Relaxed structures from a DFT study of the etch step (*O)2SiF2 + CF2(g) → (*O)SiF2-CF2-*O (CF2 inserting into the Si-O back bond; once the site has reacted with 1 HF) on amorphous SiO2 with 4.1 OH per nm²

They can include metastable forms, forms that only their symmetry keeps from distorting, and reference structures, such as a clean host or a free molecule. Many lattices were held, and may come from another functional. Learned potentials proposed many of the starting structures, and made any amorphous part.

A slab (1 C, 4 F, 12 H, 59 O and 29 Si atoms), relaxed in r2SCAN+rVV10 with the first 34 atoms held:
105
Lattice="12.0481 0 0 -0.1842 12.0409 0 0 0 27.5" pbc="T T F"
H 6.495 8.504 6
H 1.397 2.37 6.221
H 5.891 4.253 6.189
H 11.44 11.547 6.235
O 0.269 11.591 6.618
O 0.771 2.226 6.933
O 8.161 3.645 7.092
H 10.633 4.226 7.212
Si 6.606 3.958 7.436
Si 6.571 8.685 7.449
Si 0.771 0.764 7.654
O 7.192 10.182 7.743
H 2.94 4.14 7.884
Si 9.444 3.98 8.027
O 5.941 2.668 8.148
O 7.549 7.546 8.092
O 5.076 8.57 8.086
O 2.237 0.405 8.21
O 6.488 5.182 8.481
O 9.145 0.083 8.704
O 11.695 0.874 8.784
O 9.067 5.368 8.81
O 3.884 10.753 8.875
O 9.703 2.679 8.951
Si 7.654 6.183 8.968
Si 7.948 10.878 9
Si 3.326 0.06 9.347
Si 10.2 1.178 9.301
Si 4.285 9.267 9.312
O 8.806 9.659 9.647
O 2.968 8.441 9.835
O 6.863 11.426 10.101
O 5.329 9.28 10.562
O 2.308 11.819 10.685
Si 2.951 4.266 9.351
O 2.965 5.866 9.492
Si 5.348 2.516 9.646
O 4.479 1.149 9.658
O 4.323 3.707 10.002
O 1.723 3.574 10.186
O 7.355 6.475 10.524
Si 2.864 7.02 10.588
O 6.602 2.643 10.65
O 10.264 1.029 10.905
Si 9.275 9.533 11.195
O 1.451 6.798 11.351
O 10.822 9.913 11.383
O 4.168 7.03 11.567
Si 1.29 3.243 11.728
Si 7.156 11.56 11.707
O 11.731 3.047 11.788
O 9.012 8.058 11.77
O 9.058 3.141 11.894
Si 4.994 8.398 11.913
Si 10.379 2.19 12.04
Si 7.523 2.571 11.984
Si 7.7 7.123 11.953
O 8.382 10.565 12.071
Si 2.067 0.273 12.157
O 7.759 0.983 12.18
O 2.055 1.898 12.25
O 0.374 11.787 12.338
O 6.44 8.001 12.501
O 1.685 4.526 12.667
Si 11.642 10.421 12.675
Si 1.212 6.08 12.788
O 5.976 11.165 12.753
O 4.025 9.228 12.901
O 8.039 6.03 13.07
O 0.599 9.22 13.067
O 6.731 3.265 13.191
O 2.814 11.598 13.277
O 11.735 6.146 13.353
O 10.422 1.481 13.489
O 2.036 7.044 13.831
H 7.262 3.676 13.905
O 10.643 10.853 13.891
Si 3.446 10.28 13.986
Si 1.285 8.424 14.312
H 7.988 9.813 14.317
F 4.186 4.099 14.437
Si 6.141 11.039 14.378
F 4.331 2.035 14.466
Si 10.722 0.309 14.552
Si 8.272 6.13 14.675
O 7.143 9.812 14.788
Si 11.293 6.559 14.888
O 9.715 6.837 14.931
O 2.36 9.479 14.91
O 4.664 10.738 14.948
O 6.899 0.362 15.04
C 4.813 3.117 15.029
O 8.237 4.56 15.092
O 0.055 0.713 15.298
O 0.088 7.919 15.289
H 7.042 7.901 15.337
O 7.13 6.944 15.462
O 9.498 0.218 15.608
O 11.588 5.368 15.944
H 0.361 0.168 16.027
H 8.129 4.259 15.999
Si 8.049 0.646 16.126
H 0.444 5.172 16.195
F 8.031 2.181 16.484
F 7.563 11.915 17.46

A slab (1 C, 4 F, 12 H, 59 O and 29 Si atoms), relaxed in r2SCAN+rVV10 with the first 34 atoms held:
105
Lattice="12.0481 0 0 -0.1842 12.0409 0 0 0 27.5" pbc="T T F"
H 6.495 8.504 6
H 1.397 2.37 6.221
H 5.891 4.253 6.189
H 11.44 11.547 6.235
O 0.269 11.591 6.618
O 0.771 2.226 6.933
O 8.161 3.645 7.092
H 10.633 4.226 7.212
Si 6.606 3.958 7.436
Si 6.571 8.685 7.449
Si 0.771 0.764 7.654
O 7.192 10.182 7.743
H 2.94 4.14 7.884
Si 9.444 3.98 8.027
O 5.941 2.668 8.148
O 7.549 7.546 8.092
O 5.076 8.57 8.086
O 2.237 0.405 8.21
O 6.488 5.182 8.481
O 9.145 0.083 8.704
O 11.695 0.874 8.784
O 9.067 5.368 8.81
O 3.884 10.753 8.875
O 9.703 2.679 8.951
Si 7.654 6.183 8.968
Si 7.948 10.878 9
Si 3.326 0.06 9.347
Si 10.2 1.178 9.301
Si 4.285 9.267 9.312
O 8.806 9.659 9.647
O 2.968 8.441 9.835
O 6.863 11.426 10.101
O 5.329 9.28 10.562
O 2.308 11.819 10.685
Si 2.945 4.261 9.353
O 2.965 5.861 9.487
Si 5.352 2.518 9.649
O 4.483 1.148 9.661
O 4.316 3.701 10.003
O 1.715 3.571 10.195
O 7.358 6.483 10.525
Si 2.871 7.016 10.582
O 6.603 2.662 10.659
O 10.253 1.017 10.902
Si 9.296 9.544 11.189
O 1.461 6.784 11.349
O 10.858 9.885 11.353
O 4.176 7.026 11.559
Si 1.283 3.227 11.736
Si 7.17 11.552 11.709
O 11.727 3.011 11.821
O 9.013 8.073 11.766
O 9.06 3.118 11.933
Si 4.992 8.399 11.909
Si 7.511 2.577 12.005
Si 7.7 7.145 11.951
O 8.438 10.615 12.047
Si 10.372 2.148 12.063
Si 2.071 0.265 12.159
O 7.712 0.986 12.2
O 2.061 1.889 12.259
O 0.387 11.763 12.347
O 6.438 8.021 12.501
O 1.678 4.51 12.679
Si 11.674 10.377 12.655
Si 1.22 6.068 12.785
O 6.002 11.114 12.758
O 4.007 9.223 12.887
O 0.642 9.181 13.038
O 8.025 6.06 13.082
O 6.724 3.267 13.22
O 11.739 6.145 13.341
O 2.825 11.603 13.284
O 10.413 1.397 13.489
O 2.052 7.017 13.834
H 7.232 3.76 13.889
O 10.683 10.759 13.88
Si 3.445 10.272 13.98
Si 1.306 8.402 14.305
Si 6.146 11.051 14.385
Si 10.59 0.187 14.547
Si 8.243 6.247 14.687
Si 11.276 6.571 14.862
O 9.714 6.908 14.914
O 2.366 9.467 14.91
O 7.176 9.892 14.879
O 4.666 10.724 14.938
O 6.805 0.436 15.024
H 8.094 10.192 14.977
H 7.057 8.092 15.191
O 8.101 4.739 15.271
O 0.107 7.899 15.283
O 7.114 7.141 15.39
O 9.048 11.98 15.39
O 11.844 0.64 15.479
H 8.842 4.27 15.664
O 11.48 5.34 15.902
F 8.765 2.278 15.963
F 5.797 2.996 16.049
H 0.289 4.916 15.984
Si 8.023 0.861 16.054
H 0.037 0.055 16.201
C 6.281 1.973 16.643
F 5.364 1.472 17.396
F 7.981 0.227 17.511

A slab (1 C, 4 F, 12 H, 59 O and 29 Si atoms), relaxed in r2SCAN+rVV10 with the first 34 atoms held:
105
Lattice="12.0481 0 0 -0.1842 12.0409 0 0 0 27.5" pbc="T T F"
H 6.495 8.504 6
H 1.397 2.37 6.221
H 5.891 4.253 6.189
H 11.44 11.547 6.235
O 0.269 11.591 6.618
O 0.771 2.226 6.933
O 8.161 3.645 7.092
H 10.633 4.226 7.212
Si 6.606 3.958 7.436
Si 6.571 8.685 7.449
Si 0.771 0.764 7.654
O 7.192 10.182 7.743
H 2.94 4.14 7.884
Si 9.444 3.98 8.027
O 5.941 2.668 8.148
O 7.549 7.546 8.092
O 5.076 8.57 8.086
O 2.237 0.405 8.21
O 6.488 5.182 8.481
O 9.145 0.083 8.704
O 11.695 0.874 8.784
O 9.067 5.368 8.81
O 3.884 10.753 8.875
O 9.703 2.679 8.951
Si 7.654 6.183 8.968
Si 7.948 10.878 9
Si 3.326 0.06 9.347
Si 10.2 1.178 9.301
Si 4.285 9.267 9.312
O 8.806 9.659 9.647
O 2.968 8.441 9.835
O 6.863 11.426 10.101
O 5.329 9.28 10.562
O 2.308 11.819 10.685
Si 2.946 4.261 9.352
O 2.968 5.861 9.483
Si 5.352 2.517 9.649
O 4.483 1.148 9.659
O 4.316 3.7 10.002
O 1.713 3.571 10.19
O 7.358 6.483 10.525
Si 2.873 7.015 10.579
O 6.604 2.661 10.657
O 10.253 1.017 10.903
Si 9.297 9.545 11.189
O 1.46 6.783 11.342
O 10.857 9.892 11.351
O 4.177 7.025 11.557
Si 1.283 3.227 11.731
Si 7.17 11.551 11.709
O 11.727 3.009 11.818
O 9.016 8.072 11.763
O 9.058 3.117 11.933
Si 7.703 7.145 11.949
Si 4.994 8.397 11.908
Si 7.509 2.575 12.005
O 8.437 10.612 12.048
Si 10.37 2.148 12.063
Si 2.073 0.268 12.158
O 7.711 0.985 12.2
O 2.064 1.892 12.254
O 0.388 11.769 12.348
O 6.44 8.019 12.5
O 1.68 4.51 12.671
Si 11.673 10.383 12.653
Si 1.221 6.069 12.777
O 6.003 11.112 12.76
O 4.011 9.223 12.886
O 0.641 9.185 13.031
O 8.033 6.057 13.075
O 6.717 3.264 13.217
O 11.74 6.143 13.333
O 2.83 11.605 13.279
O 10.408 1.399 13.492
O 2.051 7.019 13.825
H 7.226 3.744 13.896
O 10.68 10.764 13.878
Si 3.446 10.273 13.976
Si 1.304 8.404 14.296
Si 6.148 11.047 14.387
Si 10.593 0.19 14.551
Si 8.249 6.225 14.682
Si 11.288 6.561 14.86
O 9.721 6.876 14.926
O 2.364 9.47 14.903
O 7.173 9.883 14.882
O 4.666 10.725 14.938
O 6.816 0.43 15.026
H 8.093 10.177 14.979
O 8.099 4.707 15.239
H 7.06 8.067 15.197
O 0.105 7.9 15.273
O 7.12 7.115 15.391
O 9.059 11.982 15.405
O 11.854 0.643 15.472
H 8.812 4.244 15.687
O 11.521 5.334 15.898
F 8.749 2.258 16.046
H 0.342 4.939 15.993
Si 8.021 0.832 16.083
F 5.797 2.962 16.105
H 0.033 0.079 16.216
C 6.26 1.914 16.675
F 5.317 1.385 17.374
F 7.962 0.148 17.517

A slab (1 C, 4 F, 12 H, 59 O and 29 Si atoms), relaxed in r2SCAN+rVV10 with the first 34 atoms held:
105
Lattice="12.0481 0 0 -0.1842 12.0409 0 0 0 27.5" pbc="T T F"
H 6.495 8.504 6
H 1.397 2.37 6.221
H 5.891 4.253 6.189
H 11.44 11.547 6.235
O 0.269 11.591 6.618
O 0.771 2.226 6.933
O 8.161 3.645 7.092
H 10.633 4.226 7.212
Si 6.606 3.958 7.436
Si 6.571 8.685 7.449
Si 0.771 0.764 7.654
O 7.192 10.182 7.743
H 2.94 4.14 7.884
Si 9.444 3.98 8.027
O 5.941 2.668 8.148
O 7.549 7.546 8.092
O 5.076 8.57 8.086
O 2.237 0.405 8.21
O 6.488 5.182 8.481
O 9.145 0.083 8.704
O 11.695 0.874 8.784
O 9.067 5.368 8.81
O 3.884 10.753 8.875
O 9.703 2.679 8.951
Si 7.654 6.183 8.968
Si 7.948 10.878 9
Si 3.326 0.06 9.347
Si 10.2 1.178 9.301
Si 4.285 9.267 9.312
O 8.806 9.659 9.647
O 2.968 8.441 9.835
O 6.863 11.426 10.101
O 5.329 9.28 10.562
O 2.308 11.819 10.685
Si 2.955 4.263 9.35
O 2.965 5.863 9.486
Si 5.352 2.515 9.646
O 4.479 1.15 9.659
O 4.326 3.706 10.003
O 1.727 3.568 10.186
O 7.352 6.481 10.526
O 6.615 2.641 10.637
Si 2.87 7.016 10.582
O 10.264 1.034 10.906
Si 9.271 9.532 11.196
O 1.459 6.79 11.35
O 10.824 9.897 11.378
O 4.176 7.023 11.558
Si 1.291 3.238 11.726
Si 7.164 11.564 11.707
O 11.73 3.052 11.788
O 9.005 8.059 11.772
O 9.052 3.142 11.912
Si 4.991 8.396 11.91
Si 10.375 2.196 12.038
Si 7.509 2.578 11.991
Si 7.691 7.129 11.958
O 8.398 10.584 12.064
Si 2.067 0.267 12.157
O 7.752 0.989 12.184
O 2.047 1.89 12.254
O 0.378 11.765 12.336
O 6.435 8.013 12.512
O 1.697 4.516 12.668
Si 11.649 10.395 12.667
Si 1.223 6.069 12.785
O 5.983 11.159 12.754
O 3.998 9.224 12.877
O 8.025 6.037 13.079
O 0.597 9.191 13.064
O 6.679 3.28 13.16
O 11.746 6.131 13.35
O 2.813 11.598 13.284
O 10.435 1.479 13.487
O 2.047 7.03 13.83
H 7.154 3.648 13.926
O 10.664 10.84 13.895
Si 3.435 10.265 13.977
Si 1.287 8.403 14.312
Si 6.102 11.13 14.382
Si 10.782 0.306 14.527
Si 8.271 6.16 14.681
H 8.123 10.219 14.679
O 6.643 0.613 14.876
Si 11.3 6.537 14.884
O 9.729 6.837 14.936
O 2.348 9.473 14.907
O 7.204 10.067 14.937
O 4.658 10.693 14.94
O 8.193 4.604 15.142
O 0.12 0.728 15.254
O 0.098 7.892 15.294
H 7.118 7.991 15.322
O 7.154 7.032 15.445
O 9.56 0.2 15.604
H 0.516 0.128 15.891
O 11.573 5.331 15.929
H 8.461 4.316 16.019
C 6.858 1.053 16.144
H 0.423 5.039 16.101
F 6.406 2.34 16.213
Si 8.694 0.997 16.683
F 9.211 2.486 16.838
F 6.089 0.337 17.032
F 8.811 0.307 18.088

A slab (1 C, 4 F, 12 H, 59 O and 29 Si atoms), relaxed in r2SCAN+rVV10 with the first 34 atoms held:
105
Lattice="12.0481 0 0 -0.1842 12.0409 0 0 0 27.5" pbc="T T F"
H 6.495 8.504 6
H 1.397 2.37 6.221
H 5.891 4.253 6.189
H 11.44 11.547 6.235
O 0.269 11.591 6.618
O 0.771 2.226 6.933
O 8.161 3.645 7.092
H 10.633 4.226 7.212
Si 6.606 3.958 7.436
Si 6.571 8.685 7.449
Si 0.771 0.764 7.654
O 7.192 10.182 7.743
H 2.94 4.14 7.884
Si 9.444 3.98 8.027
O 5.941 2.668 8.148
O 7.549 7.546 8.092
O 5.076 8.57 8.086
O 2.237 0.405 8.21
O 6.488 5.182 8.481
O 9.145 0.083 8.704
O 11.695 0.874 8.784
O 9.067 5.368 8.81
O 3.884 10.753 8.875
O 9.703 2.679 8.951
Si 7.654 6.183 8.968
Si 7.948 10.878 9
Si 3.326 0.06 9.347
Si 10.2 1.178 9.301
Si 4.285 9.267 9.312
O 8.806 9.659 9.647
O 2.968 8.441 9.835
O 6.863 11.426 10.101
O 5.329 9.28 10.562
O 2.308 11.819 10.685
Si 2.95 4.265 9.351
O 2.963 5.864 9.492
Si 5.347 2.516 9.643
O 4.479 1.149 9.657
O 4.321 3.705 10.002
O 1.719 3.574 10.186
O 7.369 6.469 10.531
O 6.609 2.638 10.635
Si 2.864 7.02 10.585
O 10.261 1.036 10.905
Si 9.273 9.539 11.196
O 1.448 6.802 11.348
O 10.816 9.93 11.391
O 4.167 7.029 11.566
Si 1.287 3.243 11.727
Si 7.153 11.566 11.706
O 11.726 3.052 11.791
O 9.016 8.064 11.777
O 9.044 3.152 11.889
Si 4.996 8.395 11.912
Si 10.365 2.201 12.038
Si 7.509 2.575 11.982
Si 7.71 7.12 11.959
O 8.371 10.563 12.075
Si 2.071 0.276 12.158
O 7.758 0.987 12.179
O 2.057 1.902 12.251
O 0.375 11.799 12.341
O 6.44 7.987 12.502
O 1.685 4.529 12.665
Si 11.631 10.443 12.686
O 5.969 11.17 12.748
Si 1.208 6.08 12.781
O 4.03 9.227 12.9
O 8.072 6.04 13.087
O 0.582 9.234 13.075
O 6.678 3.255 13.166
O 11.726 6.142 13.342
O 2.824 11.6 13.273
O 10.39 1.502 13.489
O 2.019 7.049 13.831
H 7.172 3.655 13.907
O 10.632 10.888 13.894
Si 3.447 10.28 13.985
H 7.974 9.812 14.233
Si 1.278 8.438 14.31
Si 6.141 11.033 14.369
Si 10.731 0.338 14.562
Si 8.277 6.102 14.695
O 7.161 9.813 14.759
Si 11.339 6.535 14.891
O 2.367 9.473 14.906
O 4.669 10.729 14.948
O 6.893 0.354 15.04
O 9.755 6.7 15.019
O 8.159 4.533 15.11
O 0.081 0.615 15.311
O 0.08 7.924 15.287
H 7.089 7.921 15.324
O 7.167 6.965 15.472
O 9.503 0.314 15.626
H 0.104 1.411 15.877
O 11.827 5.366 15.925
H 8.088 4.234 16.02
Si 8.031 0.647 16.133
H 0.67 5.484 16.268
F 7.922 2.172 16.537
C 11.674 2.919 17.167
F 10.463 3.245 17.495
F 7.569 11.877 17.451
F 0.398 3.514 18.029

A slab (1 C, 4 F, 12 H, 59 O and 29 Si atoms), relaxed in r2SCAN+rVV10 with the first 34 atoms held:
105
Lattice="12.0481 0 0 -0.1842 12.0409 0 0 0 27.5" pbc="T T F"
H 6.495 8.504 6
H 1.397 2.37 6.221
H 5.891 4.253 6.189
H 11.44 11.547 6.235
O 0.269 11.591 6.618
O 0.771 2.226 6.933
O 8.161 3.645 7.092
H 10.633 4.226 7.212
Si 6.606 3.958 7.436
Si 6.571 8.685 7.449
Si 0.771 0.764 7.654
O 7.192 10.182 7.743
H 2.94 4.14 7.884
Si 9.444 3.98 8.027
O 5.941 2.668 8.148
O 7.549 7.546 8.092
O 5.076 8.57 8.086
O 2.237 0.405 8.21
O 6.488 5.182 8.481
O 9.145 0.083 8.704
O 11.695 0.874 8.784
O 9.067 5.368 8.81
O 3.884 10.753 8.875
O 9.703 2.679 8.951
Si 7.654 6.183 8.968
Si 7.948 10.878 9
Si 3.326 0.06 9.347
Si 10.2 1.178 9.301
Si 4.285 9.267 9.312
O 8.806 9.659 9.647
O 2.968 8.441 9.835
O 6.863 11.426 10.101
O 5.329 9.28 10.562
O 2.308 11.819 10.685
Si 2.953 4.264 9.35
O 2.964 5.864 9.491
Si 5.35 2.516 9.647
O 4.479 1.149 9.658
O 4.324 3.706 10.001
O 1.723 3.571 10.185
O 7.358 6.474 10.525
Si 2.865 7.019 10.585
O 6.602 2.64 10.654
O 10.265 1.035 10.906
Si 9.268 9.53 11.196
O 1.448 6.799 11.346
O 10.813 9.917 11.389
O 4.166 7.029 11.566
Si 1.286 3.242 11.724
Si 7.153 11.564 11.706
O 11.725 3.056 11.787
O 9.011 8.055 11.775
O 9.046 3.148 11.895
Si 4.994 8.396 11.912
Si 10.368 2.201 12.037
Si 7.511 2.57 11.998
Si 7.7 7.114 11.957
O 8.366 10.553 12.076
Si 2.066 0.271 12.157
O 7.773 0.981 12.177
O 2.047 1.897 12.255
O 0.372 11.787 12.334
O 6.439 7.993 12.5
O 1.685 4.525 12.666
Si 11.632 10.429 12.681
O 5.965 11.18 12.746
Si 1.21 6.078 12.779
O 4.026 9.23 12.897
O 8.048 6.023 13.071
O 0.58 9.222 13.077
O 6.695 3.233 13.201
O 11.728 6.139 13.338
O 2.814 11.598 13.278
O 10.416 1.506 13.494
O 2.023 7.042 13.83
O 10.633 10.877 13.888
H 7.191 3.599 13.959
Si 3.443 10.278 13.986
H 7.947 9.785 14.19
Si 1.279 8.427 14.313
Si 6.136 11.032 14.368
Si 10.724 0.323 14.554
Si 8.264 6.089 14.682
O 7.152 9.805 14.743
Si 11.314 6.541 14.879
O 2.364 9.468 14.907
O 4.663 10.732 14.947
O 9.736 6.735 14.986
O 6.9 0.341 15.051
O 8.181 4.541 15.142
O 0.092 0.564 15.303
O 0.084 7.907 15.29
H 7.066 7.917 15.27
O 7.144 6.965 15.433
O 9.511 0.295 15.622
H 0.22 1.377 15.796
O 11.742 5.345 15.914
H 8.658 4.276 15.958
Si 8.038 0.587 16.158
H 0.602 5.359 16.232
F 7.933 2.082 16.642
F 10.813 2.921 17.254
C 10.04 3.977 17.327
F 7.596 11.735 17.425
F 10.384 4.58 18.419

A slab (1 C, 4 F, 12 H, 59 O and 29 Si atoms), relaxed in r2SCAN+rVV10 with the first 34 atoms held:
105
Lattice="12.0481 0 0 -0.1842 12.0409 0 0 0 27.5" pbc="T T F"
H 6.495 8.504 6
H 1.397 2.37 6.221
H 5.891 4.253 6.189
H 11.44 11.547 6.235
O 0.269 11.591 6.618
O 0.771 2.226 6.933
O 8.161 3.645 7.092
H 10.633 4.226 7.212
Si 6.606 3.958 7.436
Si 6.571 8.685 7.449
Si 0.771 0.764 7.654
O 7.192 10.182 7.743
H 2.94 4.14 7.884
Si 9.444 3.98 8.027
O 5.941 2.668 8.148
O 7.549 7.546 8.092
O 5.076 8.57 8.086
O 2.237 0.405 8.21
O 6.488 5.182 8.481
O 9.145 0.083 8.704
O 11.695 0.874 8.784
O 9.067 5.368 8.81
O 3.884 10.753 8.875
O 9.703 2.679 8.951
Si 7.654 6.183 8.968
Si 7.948 10.878 9
Si 3.326 0.06 9.347
Si 10.2 1.178 9.301
Si 4.285 9.267 9.312
O 8.806 9.659 9.647
O 2.968 8.441 9.835
O 6.863 11.426 10.101
O 5.329 9.28 10.562
O 2.308 11.819 10.685
Si 2.953 4.268 9.351
O 2.971 5.867 9.489
Si 5.349 2.516 9.646
O 4.48 1.148 9.658
O 4.325 3.706 10.002
O 1.723 3.576 10.184
O 7.361 6.472 10.528
O 6.608 2.637 10.645
Si 2.861 7.019 10.587
O 10.262 1.034 10.906
Si 9.273 9.535 11.195
O 1.449 6.793 11.347
O 10.818 9.922 11.381
O 4.167 7.031 11.566
Si 1.292 3.251 11.728
Si 7.156 11.566 11.705
O 11.731 3.053 11.787
O 9.011 8.061 11.775
O 9.053 3.147 11.899
Si 4.992 8.397 11.912
Si 10.377 2.199 12.036
Si 7.516 2.574 11.988
Si 7.701 7.122 11.955
O 8.374 10.563 12.075
Si 2.068 0.282 12.154
O 7.764 0.985 12.183
O 2.058 1.905 12.247
O 0.371 11.801 12.333
O 6.439 7.999 12.501
O 1.689 4.531 12.665
Si 11.647 10.429 12.668
O 5.969 11.177 12.747
Si 1.211 6.082 12.792
O 4.027 9.235 12.897
O 8.044 6.036 13.082
O 0.613 9.238 13.052
O 6.703 3.254 13.186
O 11.729 6.156 13.342
O 2.814 11.608 13.277
O 10.418 1.494 13.49
O 2.035 7.061 13.818
H 7.207 3.686 13.899
O 10.65 10.861 13.888
Si 3.439 10.283 13.981
H 7.96 9.808 14.228
Si 1.281 8.432 14.303
Si 6.13 11.042 14.369
Si 10.725 0.316 14.543
Si 8.267 6.159 14.687
O 7.154 9.828 14.766
Si 11.321 6.552 14.894
O 2.353 9.49 14.907
O 4.659 10.739 14.946
O 6.88 0.363 15.05
O 9.731 6.803 14.954
O 8.179 4.6 15.167
O 0.045 0.734 15.304
O 0.069 7.946 15.265
H 7.058 7.961 15.322
O 7.141 7.005 15.461
O 9.496 0.228 15.599
O 11.833 5.442 15.935
H 0.403 0.141 15.969
Si 8.044 0.62 16.122
H 7.877 4.392 16.055
H 11.309 4.657 16.177
F 8.016 2.155 16.512
C 10.446 3.343 17.443
F 7.577 11.88 17.456
F 10.756 2.157 17.866
F 9.595 3.81 18.308

A slab (1 C, 4 F, 12 H, 59 O and 29 Si atoms), relaxed in r2SCAN+rVV10 with the first 34 atoms held:
105
Lattice="12.0481 0 0 -0.1842 12.0409 0 0 0 27.5" pbc="T T F"
H 6.495 8.504 6
H 1.397 2.37 6.221
H 5.891 4.253 6.189
H 11.44 11.547 6.235
O 0.269 11.591 6.618
O 0.771 2.226 6.933
O 8.161 3.645 7.092
H 10.633 4.226 7.212
Si 6.606 3.958 7.436
Si 6.571 8.685 7.449
Si 0.771 0.764 7.654
O 7.192 10.182 7.743
H 2.94 4.14 7.884
Si 9.444 3.98 8.027
O 5.941 2.668 8.148
O 7.549 7.546 8.092
O 5.076 8.57 8.086
O 2.237 0.405 8.21
O 6.488 5.182 8.481
O 9.145 0.083 8.704
O 11.695 0.874 8.784
O 9.067 5.368 8.81
O 3.884 10.753 8.875
O 9.703 2.679 8.951
Si 7.654 6.183 8.968
Si 7.948 10.878 9
Si 3.326 0.06 9.347
Si 10.2 1.178 9.301
Si 4.285 9.267 9.312
O 8.806 9.659 9.647
O 2.968 8.441 9.835
O 6.863 11.426 10.101
O 5.329 9.28 10.562
O 2.308 11.819 10.685
Si 2.953 4.265 9.352
O 2.967 5.865 9.489
Si 5.351 2.515 9.647
O 4.48 1.149 9.658
O 4.324 3.705 10.002
O 1.723 3.574 10.189
O 7.356 6.476 10.525
O 6.607 2.639 10.648
Si 2.866 7.018 10.585
O 10.263 1.032 10.906
Si 9.274 9.533 11.195
O 1.452 6.795 11.349
O 10.822 9.913 11.385
O 4.17 7.028 11.564
Si 1.289 3.242 11.73
Si 7.157 11.56 11.706
O 11.729 3.048 11.793
O 9.011 8.058 11.772
O 9.05 3.139 11.906
Si 4.993 8.397 11.911
Si 10.373 2.192 12.042
Si 7.511 2.571 11.995
Si 7.698 7.123 11.954
O 8.381 10.565 12.072
Si 2.069 0.272 12.158
O 7.758 0.981 12.185
O 2.054 1.897 12.253
O 0.377 11.783 12.345
O 6.439 8.002 12.502
O 1.687 4.524 12.671
Si 11.641 10.418 12.679
O 5.971 11.159 12.745
Si 1.215 6.078 12.787
O 4.021 9.227 12.896
O 8.037 6.032 13.073
O 0.594 9.215 13.071
O 6.696 3.248 13.191
O 2.82 11.601 13.279
O 11.739 6.145 13.353
O 10.423 1.478 13.491
O 2.039 7.044 13.828
H 7.198 3.658 13.92
O 10.642 10.852 13.894
Si 3.446 10.278 13.984
Si 1.286 8.42 14.313
H 7.99 9.817 14.292
Si 6.14 11.034 14.368
Si 10.717 0.307 14.554
Si 8.273 6.143 14.677
O 7.155 9.82 14.781
Si 11.294 6.556 14.886
O 9.719 6.847 14.932
O 2.36 9.478 14.908
O 4.667 10.729 14.946
O 6.888 0.364 15.025
O 8.226 4.578 15.108
O 0.041 0.711 15.317
O 0.094 7.911 15.293
H 7.057 7.928 15.327
O 7.135 6.971 15.455
O 9.487 0.214 15.607
O 11.573 5.356 15.937
H 8.285 4.284 16.02
H 0.318 0.179 16.066
Si 8.038 0.651 16.107
H 0.426 5.088 16.126
F 8.014 2.187 16.46
F 5.053 1.292 17.355
F 7.534 11.935 17.451
C 5.344 1.301 18.634
F 4.984 0.121 19.055

A slab (1 C, 4 F, 12 H, 59 O and 29 Si atoms), relaxed in r2SCAN+rVV10 with the first 34 atoms held:
105
Lattice="12.0481 0 0 -0.1842 12.0409 0 0 0 27.5" pbc="T T F"
H 6.495 8.504 6
H 1.397 2.37 6.221
H 5.891 4.253 6.189
H 11.44 11.547 6.235
O 0.269 11.591 6.618
O 0.771 2.226 6.933
O 8.161 3.645 7.092
H 10.633 4.226 7.212
Si 6.606 3.958 7.436
Si 6.571 8.685 7.449
Si 0.771 0.764 7.654
O 7.192 10.182 7.743
H 2.94 4.14 7.884
Si 9.444 3.98 8.027
O 5.941 2.668 8.148
O 7.549 7.546 8.092
O 5.076 8.57 8.086
O 2.237 0.405 8.21
O 6.488 5.182 8.481
O 9.145 0.083 8.704
O 11.695 0.874 8.784
O 9.067 5.368 8.81
O 3.884 10.753 8.875
O 9.703 2.679 8.951
Si 7.654 6.183 8.968
Si 7.948 10.878 9
Si 3.326 0.06 9.347
Si 10.2 1.178 9.301
Si 4.285 9.267 9.312
O 8.806 9.659 9.647
O 2.968 8.441 9.835
O 6.863 11.426 10.101
O 5.329 9.28 10.562
O 2.308 11.819 10.685
Si 2.964 4.266 9.35
O 2.978 5.866 9.484
Si 5.352 2.513 9.641
O 4.479 1.15 9.66
O 4.336 3.708 10.006
O 1.74 3.564 10.183
O 7.349 6.453 10.538
O 6.633 2.634 10.612
Si 2.865 7.016 10.584
O 10.261 1.019 10.903
Si 9.262 9.53 11.205
O 1.455 6.781 11.343
O 10.818 9.87 11.409
O 4.172 7.028 11.561
Si 1.3 3.241 11.723
Si 7.156 11.568 11.71
O 11.738 3.05 11.767
O 9.072 3.144 11.842
O 8.973 8.054 11.776
Si 4.973 8.409 11.912
Si 10.388 2.195 12.017
Si 7.536 2.584 11.957
Si 7.661 7.128 11.966
O 8.401 10.604 12.056
Si 2.059 0.262 12.157
O 7.712 1.003 12.22
O 2.041 1.887 12.258
O 0.371 11.758 12.325
O 6.416 8.026 12.511
O 1.696 4.517 12.665
Si 11.649 10.388 12.69
O 5.97 11.161 12.748
Si 1.227 6.075 12.792
O 3.986 9.242 12.873
O 7.929 6.038 13.136
O 0.596 9.193 13.103
O 6.803 3.347 13.172
H 7.069 4.277 13.251
O 11.751 6.154 13.344
O 2.803 11.602 13.287
O 10.421 1.496 13.472
O 2.07 7.038 13.811
O 10.671 10.864 13.907
Si 3.424 10.272 13.987
Si 1.309 8.393 14.337
Si 6.086 11.169 14.379
Si 10.765 0.322 14.523
Si 8.282 6.388 14.717
O 9.718 7.137 14.725
Si 11.24 6.612 14.845
O 6.583 0.628 14.928
O 2.371 9.46 14.924
O 7.197 10.12 14.938
O 4.649 10.716 14.938
H 8.117 10.415 14.964
H 7.075 8.227 15.227
O 0.084 0.626 15.323
O 0.145 7.857 15.327
O 7.136 7.273 15.403
O 9.448 0.158 15.523
O 8.497 4.982 15.491
H 0.234 1.506 15.679
H 7.768 4.402 15.738
O 11.362 5.383 15.885
H 10.532 4.916 16.055
F 9.643 2.288 16.196
Si 7.098 1.308 16.276
F 6.775 2.854 16.273
C 8.996 1.079 16.416
F 6.41 0.687 17.543
F 9.359 0.704 17.673
